Relaxed structures: amorphous SiO2/HfO2 with an oxide layer of 75% Ra and 25% Nd

Each slab has the added oxide between SiO2 below and HfO2 above. Learned potentials melted, quenched and relaxed it. DFT then relaxed only its middle, for up to 12 steps.

A slab (Hf24Nd2O105Ra6Si24), relaxed in r2SCAN:
161
Lattice="10.5 0 0 0 10.5 0 0 0 31" pbc="T T F"
O 4.485 0.013 5.293
O 4.401 7.62 5.356
O 4.502 2.638 5.839
O 2.312 8.982 5.933
Si 3.951 9.093 5.892
O 3.802 5.15 6.035
Si 5.057 1.201 6.29
O 6.688 1.162 6.455
Si 4.222 6.594 6.636
O 2.048 3.235 6.667
Si 3.596 3.694 6.683
O 0.42 6.954 7.07
Si 1.615 8.083 7.142
O 8.996 0.065 7.342
O 10.227 4.294 7.293
O 5.656 6.439 7.379
O 4.698 9.013 7.355
O 8.428 6.353 7.568
O 2.917 7.122 7.551
Si 7.608 0.792 7.771
O 4.47 0.941 7.807
Si 0.862 3.185 7.767
Si 9.959 5.845 7.809
O 0.916 9.347 7.943
O 0.477 1.61 7.95
Si 10.395 0.1 8.204
O 4.059 3.789 8.231
Si 6.963 6.134 8.271
Si 5.059 10.08 8.503
O 8.03 2.126 8.642
O 6.933 4.547 8.561
O 6.671 10.283 8.67
O 1.39 3.783 9.194
O 10.244 6.08 9.398
O 6.682 7.159 9.507
Si 7.32 3.314 9.558
Si 4.274 3.093 9.672
O 9.866 10.39 9.726
O 4.774 9.345 9.899
O 5.805 2.719 9.991
O 3.461 1.705 10.074
Si 5.684 8.025 10.477
Si 1.938 3.95 10.704
O 3.544 4.191 10.662
Si 0.365 6.407 10.833
O 1.676 7.384 10.786
O 8.102 3.622 10.875
O 4.413 7.061 10.897
O 1.46 0.218 11.094
Si 10.336 0.05 11.279
Si 2.555 1.323 11.375
O 1.01 5.03 11.429
O 1.721 2.69 11.719
Si 3.052 7.474 11.675
O 6.542 8.547 11.69
O 9.715 6.735 11.933
O 9.508 1.169 12.024
Ra 6.813 0.644 12.137
O 10.15 9.194 12.128
O 3.194 8.947 12.293
O 3.5 0.966 12.646
Ra 9.647 3.55 12.982
O 3.014 6.497 12.971
Si 9.89 7.932 13.078
Si 3.666 9.976 13.449
O 0.754 7.524 13.864
O 5.181 9.875 13.87
Ra 6.045 7.318 13.97
O 8.737 8.121 14.168
Si 2.039 6.635 14.278
O 7.643 4.679 14.539
O 1.614 5.074 14.536
O 6.259 2.299 14.7
O 2.664 10.036 14.707
O 4.926 4.697 14.831
Si 6.28 3.901 15.011
Ra 3.393 2.216 15.258
O 0.636 2.928 15.527
O 2.753 7.299 15.536
O 8.848 1.449 15.904
Si 1.08 4.43 15.941
O 10.289 5.324 16.387
Hf 8.272 5.16 16.535
Nd 8.827 8.666 16.54
Hf 6.996 1.626 16.623
O 7.398 6.85 16.564
Hf 2.416 9.207 16.605
O 7.022 10.092 16.601
O 6.638 3.816 16.664
O 1.794 0.699 16.909
Hf 0 1.575 17.036
O 0.591 8.573 17.01
O 4.354 8.715 16.995
O 2.201 4.37 17.091
Ra 4.37 5.973 17.366
O 5.113 1.093 17.468
Hf 5.643 9.73 18.046
O 9.768 10.418 18.239
O 8.6 4.7 18.378
O 7.817 1.966 18.502
O 0.139 2.806 18.495
O 2.048 6.786 18.805
O 7.521 8.835 18.811
Nd 0.514 5.093 18.945
O 9.692 7.225 18.899
O 2.337 9.407 18.901
Hf 0.445 8.814 19.161
Ra 2.818 1.64 19.435
Hf 8.321 0.305 19.654
O 4.744 8.537 19.651
O 6.632 5.916 19.844
O 6.265 0.23 19.946
Hf 8.327 3.512 19.949
Hf 8.048 7.324 20.067
Hf 2.987 7.653 20.31
O 9.531 9.548 20.668
O 9.135 1.848 20.819
O 9.487 4.951 20.837
O 3.701 5.738 20.793
O 1.387 3.571 21.017
O 6.756 3.406 21.135
O 1.167 8.112 21.076
O 4.308 3.185 21.242
Hf 5.516 5.03 21.212
Hf 5.353 9.538 21.278
O 1.352 0.701 21.573
O 6.899 8.308 21.565
O 4.091 0.568 21.695
O 9.142 7.334 21.87
Hf 0.188 2.198 22.178
O 3.791 8.193 22.193
Hf 2.775 3.985 22.395
Hf 10.29 9.22 22.643
Hf 5.535 2.196 22.67
Hf 10.292 5.798 22.707
O 6.219 6.035 22.761
O 6.409 0.229 22.873
O 1.864 5.599 23.018
Hf 2.768 0.508 23.253
O 9.958 3.933 23.299
Hf 7.63 7.551 23.335
O 9.916 0.765 23.396
O 2.015 2.436 23.425
O 4.649 4.06 23.527
O 7.437 2.64 23.591
O 1.482 9.563 23.557
O 0.396 7.474 23.805
Hf 2.487 7.632 23.808
O 8.693 5.973 24.041
O 8.572 9.231 23.952
O 4.484 1.251 24.077
Hf 8.206 0.889 24.511
O 3.604 9.365 24.509
Hf 5.524 9.816 24.49
Hf 5.291 5.773 24.55
Hf 8.33 4.016 24.726
O 6.089 7.844 24.661
O 3.537 6.505 25.053
O 6.676 4.775 25.524
O 8.928 2.36 25.63
O 6.764 0.197 25.681

A slab (Hf24Nd2O105Ra6Si24), relaxed in r2SCAN:
161
Lattice="10.5 0 0 0 10.5 0 0 0 30" pbc="T T F"
O 0.985 2.749 5.285
O 1.237 5.369 5.412
O 4.037 5.784 5.483
O 2.299 7.861 5.637
O 2.121 0.061 5.659
O 10.129 0.573 5.66
O 9.185 4.072 5.868
Si 1.067 1.28 5.995
O 7.373 2.01 6.047
Si 0.334 4.105 5.983
O 6.572 4.59 5.971
Si 2.515 6.272 5.96
O 6.233 7.219 6.031
O 8.583 8.67 5.965
Si 5.492 5.781 6.297
Si 7.741 3.559 6.499
Si 1.964 9.177 6.534
O 6.373 9.893 6.504
Si 9.562 9.841 6.573
Si 7.108 8.425 6.663
Si 7.122 0.737 7.062
O 0.416 9.106 7.084
O 8.574 0.166 7.59
O 1.441 1.63 7.563
O 0.587 4.054 7.583
O 2.531 6.176 7.578
O 5.068 5.57 7.857
O 2.905 9.26 7.86
O 3.155 3.699 8.128
O 7.752 3.458 8.155
O 7.347 8.009 8.223
O 6.284 1.317 8.319
Si 1.657 3.068 8.3
Si 3.575 5.255 8.412
Si 7.091 2.447 9.182
Si 2.524 9.204 9.47
O 1.316 2.695 9.833
O 1.163 8.28 9.812
Si 7.413 8.638 9.752
O 3.652 5.258 10.045
O 2.406 0.211 10.059
O 6.165 3.42 10.064
O 3.827 8.438 10.089
O 9.005 8.688 10.081
O 8.158 1.729 10.193
O 6.835 10.093 10.262
O 6.388 7.678 10.613
Si 10.319 8.005 10.733
Si 2.171 1.667 10.815
O 3.59 2.554 10.9
O 9.695 6.521 11.13
Si 4.954 8.175 11.213
Si 7.464 0.718 11.32
Si 3.727 4.151 11.256
Si 6.502 3.55 11.645
O 7.826 4.478 11.915
O 6.638 1.968 12.148
O 5.105 4.206 12.182
O 2.498 4.473 12.238
O 0.248 8.712 12.151
O 1.591 1.482 12.267
Si 9.039 5.556 12.325
O 5.001 9.456 12.299
O 4.447 7.164 12.418
O 8.281 10.457 12.442
O 10.332 4.58 12.633
Si 1.318 5.022 13.184
O 1.444 6.626 13.214
Si 1.203 8.213 13.388
Si 4.319 8.462 13.461
O 8.585 6.368 13.639
O 2.711 8.823 13.587
Ra 9.793 1.931 13.662
Ra 3.544 2.072 14.165
Nd 8.601 8.832 14.177
O 1.488 4.368 14.611
O 0.346 8.557 14.682
O 5.085 8.447 14.84
O 8.319 3.189 15.506
O 8.901 0.051 15.579
O 1.082 1.987 15.655
O 5.538 1.714 15.957
O 3.068 0.147 16.097
Nd 8.136 5.367 16.055
O 5.587 6.058 16.094
O 8.12 7.897 16.351
Ra 2.245 7.741 16.505
Hf 1.209 3.808 16.579
O 3.206 3.969 16.676
Hf 6.001 7.955 16.766
Hf 7.263 2.173 16.862
O 10.383 5.255 16.864
O 6.658 9.961 16.882
Hf 1.529 0.777 17.174
Hf 4.786 0.341 17.285
Hf 8.721 9.818 17.432
O 6.7 3.986 17.504
Hf 4.721 4.899 17.546
O 4.418 8.853 17.63
O 0.373 9.712 17.717
O 8.836 1.28 18.081
O 0.935 2.476 18.164
O 3.406 6.223 18.369
O 6.427 6.839 18.439
O 3.183 1.075 18.519
O 6.087 1.365 18.574
O 7.801 9.389 19.337
O 4.448 4.016 19.411
Ra 10.239 6.148 19.598
O 9.44 3.772 19.679
Hf 10.032 2.034 19.764
Hf 3.143 2.452 20.095
Hf 6.616 7.773 20.182
Hf 6.613 0.448 20.299
O 2.033 4.096 20.265
Hf 3.245 5.653 20.345
Ra 2.812 9.335 20.349
Ra 6.936 4.076 20.363
O 5.424 9.393 20.445
O 1.403 1.508 20.74
O 8.333 1.503 20.834
O 1.797 6.935 20.827
O 4.899 1.659 20.914
O 4.981 6.67 20.886
O 8.178 6.822 20.891
O 3.19 0.169 22.544
O 6.699 0.173 22.542
O 10.2 0.172 22.538
O 3.188 5.421 22.546
O 6.697 5.426 22.542
O 10.195 5.425 22.548
O 3.193 2.693 22.744
O 6.696 2.697 22.734
O 10.194 2.7 22.736
O 3.203 7.946 22.741
O 6.702 7.949 22.733
O 10.205 7.947 22.741
Hf 1.442 1.579 23.027
Hf 4.946 1.582 23.029
Hf 8.447 1.581 23.023
Hf 1.452 6.83 23.034
Hf 4.952 6.833 23.028
Hf 8.452 6.832 23.028
Hf 3.194 4.165 24.129
Hf 6.697 4.167 24.123
Hf 10.194 4.165 24.129
Hf 3.203 9.415 24.13
Hf 6.705 9.415 24.124
Hf 10.205 9.418 24.125
O 1.446 0.204 24.499
O 4.948 0.206 24.497
O 8.456 0.206 24.493
O 1.446 5.454 24.506
O 4.944 5.457 24.495
O 8.443 5.458 24.501
O 1.44 3.013 24.556
O 4.948 3.017 24.554
O 8.444 3.016 24.552
O 1.457 8.262 24.561
O 4.958 8.265 24.556
O 8.451 8.265 24.554

A slab (Hf24Nd2O105Ra6Si24), relaxed in r2SCAN:
161
Lattice="10.5 0 0 0 10.5 0 0 0 30" pbc="T T F"
O 5.09 1.649 5.286
O 2.459 2.173 5.301
O 3.092 10.142 5.269
O 7.808 2.2 5.551
O 2.63 7.328 5.575
Si 3.602 1.123 5.771
O 6.095 4.151 5.812
O 10.441 2.784 5.866
O 9.418 0.23 6.029
Si 6.279 2.517 6.003
O 2.141 4.635 5.959
O 0.182 6.115 6.021
Si 3.26 8.761 6.119
Si 1.507 3.139 6.198
Si 9.194 1.832 6.327
O 4.846 8.746 6.342
Si 1.749 6.162 6.351
O 8.343 5.433 6.458
O 9.32 8.074 6.586
Si 6.777 5.261 6.803
O 6.265 6.781 6.758
O 7.219 9.412 6.881
Si 9.443 6.507 6.957
Si 8.832 9.543 6.982
Si 6.088 8.315 7.248
O 3.617 1.126 7.402
O 6.202 2.205 7.602
O 2.619 8.9 7.596
O 1.699 2.822 7.793
O 8.988 1.961 7.952
O 1.749 6.509 7.959
O 6.53 4.688 8.303
Si 3.077 2.262 8.429
O 4.138 3.494 8.529
O 9.324 9.931 8.48
O 9.465 6.393 8.589
Si 5.746 3.326 8.68
Si 2.61 7.685 8.671
O 5.972 8.357 8.881
O 3.969 6.852 8.985
Si 8.93 0.863 9.134
O 2.793 1.484 9.815
O 7.526 0.696 9.87
Si 10.246 7.347 9.927
O 1.402 7.599 9.886
Si 4.922 7.783 9.955
O 4.914 0.335 10.118
O 10.15 1.076 10.147
O 6.315 3.031 10.137
O 3.676 8.818 10.347
Si 3.306 0.092 10.681
O 9.815 8.83 10.703
Si 6.325 0.236 10.874
O 5.675 6.727 10.937
O 1.652 10.103 10.99
O 10.029 6.336 11.143
Si 0.084 10.323 11.099
Nd 1.803 5.379 11.299
O 6.676 9.335 11.588
Si 6.734 2.904 11.693
O 6.221 1.401 12.072
O 8.321 2.736 12.115
O 3.561 0.448 12.282
O 6.097 4.278 12.289
Si 5.391 5.783 12.286
O 3.78 5.649 12.399
Nd 8.136 7.601 12.428
O 9.888 0.358 12.511
O 2.114 2.735 12.717
O 0.77 4.933 13.086
Si 9.08 1.704 13.179
Si 3.014 1.493 13.393
O 6.167 6.581 13.443
Si 1.072 3.507 13.757
O 10.249 2.593 13.895
O 4.261 2.111 14.204
Ra 6.05 9.925 14.225
O 8.621 8.32 14.335
O 8.195 1.136 14.378
O 2.164 0.854 14.626
O 1.756 3.794 15.191
Ra 4.072 5.641 15.423
Ra 10.214 10.153 15.594
Hf 3.531 1.769 16.134
O 5.104 8.096 16.29
O 5.081 0.504 16.379
O 4.576 3.33 16.586
Ra 7.061 2.514 17.069
Hf 1.02 4.258 17.067
Ra 7.808 6.932 17.14
O 9.621 4.355 17.196
O 2.026 5.995 17.25
O 2.809 10.159 17.378
O 2.004 2.472 17.475
O 8.199 9.715 17.482
Hf 4.723 9.428 17.598
O 6.499 4.525 18.82
O 5.746 0.586 18.859
O 0.902 8.023 18.929
O 6.188 8.354 18.893
O 0.668 0.807 18.967
O 1.376 4.391 19.148
Hf 1.975 9.747 19.16
Hf 7.496 10.04 19.24
Hf 2.101 6.313 19.274
O 3.59 8.476 19.348
Hf 2.058 2.447 19.503
O 8.427 1.386 19.6
O 8.879 6.857 19.565
O 3.923 3.013 19.983
O 3.944 6.03 19.98
O 3.086 0.673 20.129
Ra 9.011 4.331 20.181
Hf 5.335 4.488 20.328
Hf 5.155 7.816 20.53
Hf 10.014 0.782 20.627
Hf 4.962 1.181 20.608
Hf 10.114 7.889 20.569
O 8.868 9.534 20.626
O 0.715 2.481 21.014
O 0.976 6.376 21.001
O 0.905 9.676 21.045
O 6.213 2.723 21.101
O 6.248 6.217 21.104
O 5.924 9.746 21.08
O 4.901 0.947 22.724
O 10.152 0.952 22.712
O 4.897 4.441 22.726
O 10.147 4.447 22.712
O 4.898 7.938 22.725
O 10.149 7.949 22.714
O 2.181 0.946 22.908
O 7.429 0.944 22.917
O 7.424 4.442 22.925
O 2.177 4.45 22.91
O 2.179 7.949 22.91
O 7.427 7.944 22.92
Hf 1.063 2.698 23.191
Hf 6.313 2.692 23.212
Hf 1.062 6.199 23.194
Hf 6.312 6.193 23.212
Hf 1.064 9.698 23.194
Hf 6.316 9.694 23.207
Hf 3.647 0.945 24.304
Hf 8.905 0.945 24.303
Hf 3.646 4.446 24.306
Hf 8.904 4.443 24.304
Hf 3.646 7.945 24.306
Hf 8.903 7.945 24.304
O 2.5 2.697 24.721
O 4.942 2.692 24.684
O 7.757 2.692 24.737
O 10.2 2.698 24.669
O 2.5 6.199 24.725
O 4.943 6.19 24.684
O 7.758 6.196 24.734
O 10.199 6.196 24.67
O 2.499 9.697 24.728
O 4.942 9.694 24.675
O 7.756 9.696 24.734
O 10.198 9.7 24.669

A slab (Hf24Nd2O105Ra6Si24), relaxed in r2SCAN:
161
Lattice="10.5 0 0 0 10.5 0 0 0 30" pbc="T T F"
O 4.387 8.602 5.383
O 2.157 7.042 5.523
O 7.006 9.18 5.548
O 1.742 9.541 5.601
O 4.971 0.527 5.793
O 9.665 8.575 5.81
Si 2.89 8.423 5.958
Si 5.517 9.542 6.099
O 5.868 2.868 6.237
O 10.315 5.756 6.202
O 10.125 0.453 6.33
O 2.182 4.626 6.262
O 7.888 6.806 6.306
O 8.047 4.34 6.407
Si 8.16 8.385 6.381
Si 0.329 9.527 6.42
O 3.144 2.26 6.546
Si 1.388 6 6.5
Si 4.702 1.822 6.704
O 0.4 2.81 6.721
Si 8.85 5.644 6.871
Si 1.938 3.24 7.025
Si 7.188 3.207 7.129
Si 9.874 1.693 7.302
O 8.286 2.009 7.285
O 3.113 8.473 7.575
O 5.635 9.435 7.713
O 1.496 6.551 8.031
O 8.072 8.752 7.976
O 0.643 9.047 7.958
O 4.987 1.571 8.297
O 8.966 5.626 8.495
Si 1.843 8.073 8.499
O 1.97 3.516 8.61
O 6.578 3.609 8.599
O 10.328 1.296 8.787
Si 6.776 9.222 8.84
Si 5.508 2.688 9.375
O 7.252 0.074 9.589
O 4.196 3.4 9.95
Si 2.614 3.107 10.007
O 2.03 8.267 10.048
Si 9.075 6.039 10.105
O 6.036 8.36 10.051
Si 0.515 1.104 10.232
O 2.109 1.547 10.252
O 10.056 7.413 10.418
O 6.244 2.172 10.716
O 9.822 4.734 10.829
O 7.693 6.236 10.795
O 0.258 10.083 10.778
Si 0.666 8.488 10.905
Si 6.706 0.662 10.993
O 2.087 4.135 11.103
O 10.394 2.15 11.308
Si 5.473 8.69 11.579
O 5.429 10.337 11.555
Si 10.024 3.606 11.937
O 7.96 0.651 12.009
O 4.004 8.071 11.984
O 1.226 8.326 12.417
Si 2.209 4.479 12.693
O 8.681 3.203 12.818
O 2.506 6.059 12.834
O 6.491 8.305 12.787
Si 2.689 7.679 12.945
O 0.618 4.066 13.095
Ra 6.828 5.571 13.053
Si 8.235 1.65 13.312
O 3.224 3.537 13.453
Nd 8.592 8.905 13.672
O 9.073 6.865 13.955
O 9.37 0.87 14.113
Ra 1.531 1.22 14.123
O 6.884 1.738 14.133
O 2.84 8.221 14.416
O 3.811 0.724 14.791
Nd 4.91 2.582 14.924
Ra 5.089 9.242 15.421
O 6.761 4.245 15.612
Ra 9.623 4.996 15.69
O 8.162 9.316 15.88
O 4.096 4.405 16.229
O 6.978 6.853 16.181
O 1.806 2.981 16.292
O 1.627 5.605 16.613
Ra 1.391 8.233 16.707
O 0.484 0.582 16.797
Ra 8.15 1.425 16.831
Si 2.565 4.351 16.785
Hf 5.814 5.378 16.924
O 4.397 6.991 17.017
O 5.478 1.613 17.076
Hf 7.928 8.083 17.362
O 9.399 6.703 17.755
Hf 1.162 1.87 17.962
O 10.023 3.074 18.322
O 2.904 3.866 18.376
O 6.18 3.863 18.404
O 6.35 9.021 18.373
O 3.023 1.275 18.537
O 3.108 9.055 18.536
O 9.573 8.992 18.552
Hf 4.703 2.362 18.671
Hf 4.609 7.643 18.85
O 6.25 6.352 18.896
O 8.117 0.611 19.75
Hf 9.807 7.169 19.716
O 1.035 0.583 19.785
O 0.701 5.671 19.801
O 3.588 6.358 19.9
O 5.002 0.826 19.98
Hf 3.059 10.318 19.986
Hf 9.829 4.062 20.054
Hf 6.587 4.767 20.144
O 8.491 5.693 20.123
Hf 2.607 4.752 20.183
Hf 6.551 9.974 20.157
Hf 9.843 10.135 20.163
O 4.571 3.653 20.528
O 7.992 3.316 20.617
O 0.69 8.476 20.598
O 8.174 8.555 20.647
O 4.674 8.844 20.618
O 1.11 3.279 20.654
O 2.822 9.828 22.248
O 9.823 9.833 22.247
O 2.815 4.582 22.253
O 6.317 4.579 22.252
O 9.815 4.582 22.251
O 6.316 9.831 22.25
O 2.818 2.054 22.438
O 6.313 2.054 22.443
O 9.816 2.056 22.445
O 2.816 7.303 22.448
O 6.32 7.301 22.44
O 9.812 7.305 22.446
Hf 1.067 3.171 22.731
Hf 4.565 3.173 22.733
Hf 8.064 3.171 22.733
Hf 1.065 8.419 22.731
Hf 4.569 8.419 22.732
Hf 8.065 8.421 22.731
Hf 2.818 0.584 23.829
Hf 6.315 0.586 23.834
Hf 9.817 0.584 23.831
Hf 2.813 5.833 23.838
Hf 6.316 5.835 23.835
Hf 9.811 5.834 23.837
O 1.063 4.538 24.207
O 4.563 4.541 24.208
O 8.063 4.541 24.207
O 1.07 9.788 24.202
O 4.569 9.791 24.204
O 8.07 9.794 24.199
O 1.07 1.729 24.255
O 4.564 1.734 24.261
O 8.064 1.734 24.26
O 1.06 6.98 24.261
O 4.569 6.982 24.259
O 8.062 6.986 24.266

A slab (Hf24Nd2O105Ra6Si24), relaxed in r2SCAN:
161
Lattice="10.5 0 0 0 10.5 0 0 0 30" pbc="T T F"
O 1.002 2.716 5.345
O 2.104 0.169 5.407
O 2.278 7.878 5.366
O 9.487 4.816 5.462
O 1.642 5.239 5.473
O 3.65 2.209 5.61
O 10.461 9.365 5.669
Si 0.465 4.179 5.887
Si 1.547 9.244 5.948
Si 2.14 1.703 5.959
O 7.857 9.764 6.015
O 6.905 5.936 6.11
O 4.192 6.049 6.052
Si 2.596 6.413 6.071
O 9.032 7.354 6.052
O 5.622 3.816 6.209
Si 8.516 5.862 6.323
O 6.033 1.217 6.381
Si 9.152 8.893 6.481
Si 4.952 2.414 6.557
Si 5.515 5.344 6.724
Si 6.982 0.121 7.084
O 0.287 3.91 7.477
O 2.01 1.713 7.595
O 2.138 6.531 7.626
O 1.738 9.137 7.552
O 8.753 5.523 7.887
O 6.092 9.52 7.914
O 8.085 0.843 8.067
O 4.447 2.524 8.108
O 9.304 9.105 8.116
O 5.449 5.414 8.36
Si 2.284 7.912 8.449
O 3.814 0.083 8.475
Si 3.244 1.565 8.638
Si 9.769 4.477 8.577
O 3.886 8.082 8.697
Si 4.805 9.402 8.885
Si 8.854 10.327 9.14
O 8.9 3.241 9.2
O 0.109 5.254 9.735
O 1.431 7.702 9.796
Si 5.682 5.383 9.96
O 9.937 0.572 10.141
O 6.632 1.767 10.137
O 2.77 1.939 10.099
Si 7.729 2.999 10.293
O 7.76 9.912 10.328
O 6.896 4.347 10.426
O 5.23 9.808 10.383
O 4.32 4.67 10.533
O 5.947 6.798 10.58
Si 0.756 6.436 10.667
Si 6.457 0.286 10.777
O 2.136 5.837 11.386
Si 9.853 1.279 11.649
O 8.595 2.447 11.633
Si 2.463 2.026 11.652
Si 3.369 4.894 11.806
O 10.332 7.091 11.753
O 0.829 2.043 11.865
O 2.949 3.396 12.322
O 6.089 0.426 12.37
O 3.181 0.79 12.413
Ra 6.565 7.661 12.766
O 9.631 0.537 13.038
O 4.235 5.583 13.017
Ra 1.668 8.379 13.145
Si 4.516 0.153 13.229
O 4.309 9.067 13.201
O 1.245 5.012 13.9
Nd 7.09 1.95 14.18
Nd 0.397 2.988 14.351
O 5.711 3.824 14.449
O 4.852 1.043 14.509
Si 4.822 5.181 14.506
O 5.707 6.407 15.056
O 8.844 3.102 15.163
Si 1.813 5.578 15.287
O 3.436 4.929 15.449
O 1.967 7.154 15.425
O 1.422 2.272 16.19
O 7.088 0.621 16.429
O 0.801 4.896 16.404
Ra 4.436 2.657 16.841
Ra 8.236 5.124 16.849
Ra 9.864 0.278 17.087
Ra 4.178 6.981 17.41
O 4.301 9.987 17.618
Hf 1.012 3.44 17.843
Hf 6.345 10.248 17.997
O 9.447 2.958 18.054
O 5.884 5.039 18.271
O 2.803 4.289 18.397
O 8.086 9.196 18.378
O 1.083 9.277 18.533
O 1.332 1.547 18.846
Hf 2.939 10.375 19.01
O 6.521 1.453 19.096
O 3.851 1.669 19.148
O 5.895 8.365 19.193
O 0.559 4.858 19.369
Hf 8.3 2.509 19.672
O 8.167 4.862 19.657
O 3.044 8.347 19.717
O 9.333 0.821 19.868
Hf 6.021 5.027 20.163
Hf 1.032 8.327 20.236
Hf 7.831 8.47 20.213
Hf 2.737 4.791 20.349
O 9.649 7.397 20.291
O 4.334 6.253 20.407
Hf 5.102 1.706 20.641
O 4.484 3.693 20.576
Hf 0.51 1.551 20.656
Hf 9.776 5.238 20.746
O 4.297 10.274 20.671
Hf 4.745 8.266 20.822
O 6.805 3.089 21.035
O 9.722 3.159 20.98
O 1.412 10.193 21.037
O 1.805 3.148 21.117
O 1.584 6.495 21.076
O 6.812 6.839 21.05
O 6.907 9.98 21.086
O 3.14 1.433 22.692
O 8.387 1.429 22.68
O 3.143 4.931 22.698
O 8.39 4.936 22.682
O 3.14 8.426 22.691
O 8.389 8.428 22.686
O 0.616 1.432 22.881
O 5.861 1.422 22.88
O 0.617 4.928 22.886
O 5.866 4.925 22.889
O 0.615 8.43 22.88
O 5.864 8.422 22.886
Hf 1.734 3.18 23.18
Hf 6.977 3.174 23.163
Hf 1.734 6.679 23.177
Hf 6.983 6.675 23.174
Hf 1.732 10.179 23.171
Hf 6.978 10.175 23.169
Hf 4.396 1.421 24.276
Hf 9.643 1.429 24.265
Hf 4.399 4.922 24.282
Hf 9.644 4.928 24.268
Hf 4.396 8.421 24.277
Hf 9.647 8.429 24.268
O 8.352 3.181 24.631
O 8.354 6.68 24.647
O 3.104 10.178 24.643
O 8.352 10.185 24.638
O 0.292 3.178 24.701
O 3.104 3.174 24.655
O 5.548 3.168 24.699
O 0.293 6.681 24.695
O 3.104 6.681 24.654
O 5.548 6.671 24.704
O 0.293 10.179 24.694
O 5.547 10.171 24.702

A slab (Hf24Nd2O105Ra6Si24), relaxed in r2SCAN:
161
Lattice="10.5 0 0 0 10.5 0 0 0 30" pbc="T T F"
O 3.56 4.599 5.216
O 1.228 3.155 5.419
O 5.62 2.829 5.543
O 6.222 5.467 5.471
O 1.014 5.761 5.569
O 0.452 0.403 5.814
O 6.392 0.08 5.927
Si 5.069 4.354 5.863
Si 2.032 4.522 5.868
O 8.871 6.285 5.884
O 6.923 8.059 5.992
O 0.21 8.219 6.074
Si 7.275 6.494 6.226
Si 0.953 1.858 6.38
Si 10.4 6.647 6.371
Si 6.131 1.59 6.495
Si 10.399 9.663 6.747
Si 7.186 9.444 6.806
O 8.786 9.761 6.917
O 2.431 1.623 6.99
O 7.603 1.926 7.054
O 10.278 2.245 7.434
O 4.848 4.446 7.47
O 2.263 4.556 7.48
O 5.017 1.381 7.648
O 8.531 4.134 7.81
O 7.056 6.276 7.817
Si 8.781 2.547 7.942
O 0.083 6.417 7.981
Si 3.51 1.493 8.182
O 0.661 9.747 8.192
O 6.623 9.384 8.342
Si 3.548 4.322 8.439
Si 7.683 5.137 8.748
O 3.064 0.186 8.991
O 3.448 2.837 9.086
O 8.528 2.001 9.439
Si 1.568 10.239 9.447
O 3.545 5.425 9.59
Si 10.219 6.463 9.555
O 6.59 4.406 9.709
O 8.846 5.635 9.793
Si 6.201 9.386 9.886
O 4.686 8.851 10.028
O 9.827 7.938 10.062
O 0.876 0.993 10.215
O 6.506 0.402 10.45
O 1.021 5.938 10.384
O 1.991 9.107 10.525
Si 8.013 1.037 10.632
O 7.175 8.347 10.698
O 8.968 10.226 10.676
Si 2.568 5.786 10.835
Si 8.758 8.661 11.037
Si 3.464 8.735 11.124
Si 6.16 4.221 11.274
O 3.251 7.119 11.446
Si 0.98 1.6 11.705
O 5.482 2.93 11.717
O 0.649 3.2 11.941
O 8.263 1.873 12.001
O 2.81 4.679 11.977
O 2.55 1.825 12.174
O 6.422 5.467 12.169
O 4.024 9.302 12.486
O 9.034 8.267 12.56
Si 2.148 3.394 12.711
O 0.087 0.783 12.788
Nd 5.233 7.248 13.121
Si 9.082 1.304 13.325
O 8.241 10.491 13.757
Ra 4.811 1.086 13.858
Si 8.483 8.886 14.03
O 6.976 8.284 14.18
O 2.285 3.397 14.268
O 9.305 2.312 14.52
Ra 9.144 5.557 14.538
O 4.514 7.086 15.084
O 9.517 8.488 15.139
Nd 0.987 1.683 15.598
O 2.799 0.314 15.842
O 5.627 10.067 15.872
O 0.686 5.912 16.049
O 6.904 6.259 16.098
Hf 5.921 8.093 16.168
O 4.942 2.092 16.679
Ra 3.81 4.523 16.854
O 8.862 4.574 16.892
Ra 1.248 8.431 16.96
Hf 4.301 0.372 17.225
O 1.287 3.233 17.166
Ra 7.86 2.163 17.423
O 0.116 0.833 17.519
O 4.481 8.383 17.65
Hf 0.221 5.04 17.704
O 7.133 8.142 17.849
Hf 7.648 6.012 17.91
O 6.498 4.344 18.463
O 2.078 5.812 18.532
O 9.533 6.511 18.509
O 2.676 0.269 18.734
O 5.774 0.045 18.905
Hf 1.139 1.998 18.866
O 9.953 3.325 19.05
O 2.892 2.962 19.133
Hf 5.606 8.419 19.267
O 6.391 6.565 19.682
O 1.461 8.193 19.872
Hf 2.482 6.523 20.324
O 7.619 2.614 20.355
Hf 6.229 4.538 20.401
O 3.974 8.082 20.378
Ra 9.386 8.395 20.48
Hf 2.63 9.772 20.469
Hf 6.168 1.119 20.634
O 5.011 2.861 20.737
O 0.986 2.674 20.891
Hf 3 3.265 21.035
Hf 9.449 3.33 20.968
O 4.115 5.175 20.985
O 0.975 0.055 21.119
O 8.116 4.971 21.137
O 7.717 10.496 21.136
O 4.361 0.23 21.178
O 1.095 5.369 21.166
O 2.667 1.625 22.763
O 6.17 1.629 22.76
O 9.661 1.631 22.764
O 2.683 6.874 22.756
O 6.177 6.878 22.756
O 9.669 6.879 22.762
O 2.676 4.347 22.956
O 6.176 4.349 22.958
O 9.676 4.353 22.966
O 2.672 9.599 22.952
O 6.176 9.602 22.951
O 9.674 9.601 22.954
Hf 0.923 0.215 23.245
Hf 4.424 0.216 23.241
Hf 7.924 0.22 23.243
Hf 0.928 5.462 23.245
Hf 4.427 5.465 23.242
Hf 7.924 5.468 23.248
Hf 2.674 2.879 24.348
Hf 6.172 2.879 24.348
Hf 2.678 8.127 24.341
Hf 6.177 8.13 24.34
Hf 9.675 8.132 24.346
Hf 9.671 2.88 24.352
O 0.917 1.583 24.718
O 4.423 1.585 24.715
O 7.917 1.587 24.721
O 0.933 6.833 24.712
O 4.431 6.836 24.714
O 7.921 6.838 24.72
O 0.927 4.025 24.778
O 4.422 4.028 24.774
O 7.922 4.03 24.778
O 0.925 9.274 24.771
O 4.425 9.278 24.766
O 7.927 9.281 24.768
